Relaxed structures: ZnO/Cd0.0625Zn0.9375O on GaN(10−10)

Each layer is strained to the substrate's lattice, and an alloy is one quasirandom cell.

A superlattice of the two layers (Cd2O64Zn62), relaxed in r2SCAN:
128
Lattice="10.362 0 0 0 6.364 0 0 0 22.8356" pbc="T T T"
Zn 3.867 1.587 0.916
O 5.837 1.588 0.902
Zn 9.046 1.584 0.921
Zn 3.866 4.776 0.916
O 5.837 4.775 0.902
Zn 9.046 4.779 0.921
O 0.656 1.572 0.956
O 0.656 4.792 0.956
Zn 1.283 0 1.933
O 3.255 0 1.896
Zn 6.454 0 1.884
O 8.423 -0.001 1.904
Zn 1.272 3.182 1.888
O 3.248 3.182 1.883
Zn 6.457 3.182 1.876
O 8.429 3.181 1.888
O 5.841 0 3.75
Zn 3.867 3.181 3.748
O 5.839 3.182 3.742
O 0.65 0 3.778
O 0.656 3.182 3.751
Zn 9.045 3.181 3.754
Zn 3.871 6.363 3.762
Zn 9.041 6.363 3.766
Zn 1.277 1.596 4.725
O 3.251 1.592 4.728
Zn 6.455 1.593 4.724
O 8.425 1.594 4.731
Zn 1.277 4.768 4.725
O 3.25 4.769 4.727
Zn 6.455 4.77 4.724
O 8.425 4.769 4.731
O 0.653 1.586 6.579
Zn 3.87 1.587 6.591
O 5.841 1.59 6.589
Zn 9.043 1.591 6.594
O 0.653 4.779 6.579
Zn 3.87 4.776 6.591
O 5.841 4.775 6.589
Zn 9.043 4.772 6.594
Zn 1.282 3.182 7.523
Zn 1.273 0 7.553
O 3.248 -0.001 7.572
Zn 6.459 0.001 7.571
O 8.43 0 7.572
O 3.255 3.182 7.564
Zn 6.455 3.183 7.566
O 8.424 3.182 7.567
O 0.665 0 9.416
Zn 3.859 0.001 9.439
O 5.83 0.001 9.431
Zn 9.053 0 9.438
O 0.656 3.182 9.366
Zn 3.861 3.183 9.431
O 5.83 3.183 9.426
Zn 9.05 3.183 9.433
Zn 1.277 1.613 10.358
O 3.254 1.594 10.428
Zn 6.455 1.594 10.396
O 8.421 1.592 10.401
Zn 1.277 4.751 10.358
O 3.254 4.772 10.428
Zn 6.455 4.773 10.396
O 8.421 4.773 10.401
O 0.588 1.71 12.168
O 0.588 4.656 12.169
Zn 3.921 1.617 12.277
O 5.89 1.602 12.278
Zn 8.996 1.608 12.28
Zn 3.921 4.748 12.277
O 5.89 4.765 12.278
Zn 8.996 4.757 12.28
Zn 1.273 3.183 13.242
Cd 1.3 0.001 13.263
O 3.476 0.001 13.29
Zn 6.455 0.001 13.279
O 8.449 0.001 13.286
O 3.253 3.183 13.275
Zn 6.462 3.183 13.292
O 8.425 3.183 13.308
O 0.696 3.182 15.126
Zn 3.851 3.182 15.149
O 5.822 3.182 15.149
Zn 3.923 0 15.193
O 5.892 0 15.165
Zn 8.999 0 15.183
Zn 9.079 3.182 15.157
O 0.594 0 15.286
Zn 6.465 1.61 16.137
O 8.427 1.613 16.148
Zn 6.465 4.755 16.137
O 8.427 4.751 16.148
Zn 1.279 1.6 16.151
O 3.261 1.59 16.152
Zn 1.279 4.764 16.151
O 3.261 4.775 16.152
O 0.602 1.505 17.966
Zn 3.917 1.57 18.007
O 5.886 1.584 18.012
Zn 9.008 1.58 18.022
Zn 3.916 4.794 18.007
O 5.886 4.78 18.012
Zn 9.008 4.783 18.022
O 0.602 4.859 17.966
Zn 1.275 0 19.002
O 3.255 0 19.003
Zn 6.465 0 19.021
O 3.479 3.182 19.029
Zn 6.454 3.182 19.013
O 8.448 3.182 19.035
O 8.429 6.363 19.04
Cd 1.305 3.182 19.117
O 0.686 -0.001 20.887
Zn 3.853 0 20.879
Zn 3.931 3.182 20.938
O 5.899 3.181 20.902
Zn 8.984 3.18 20.928
O 5.825 6.363 20.876
Zn 9.067 6.362 20.895
O 0.576 3.182 21.135
Zn 1.28 1.559 21.939
O 3.255 1.59 21.876
Zn 6.46 1.569 21.875
O 8.426 1.564 21.895
Zn 1.28 4.804 21.94
O 3.255 4.773 21.876
Zn 6.46 4.794 21.876
O 8.426 4.797 21.895
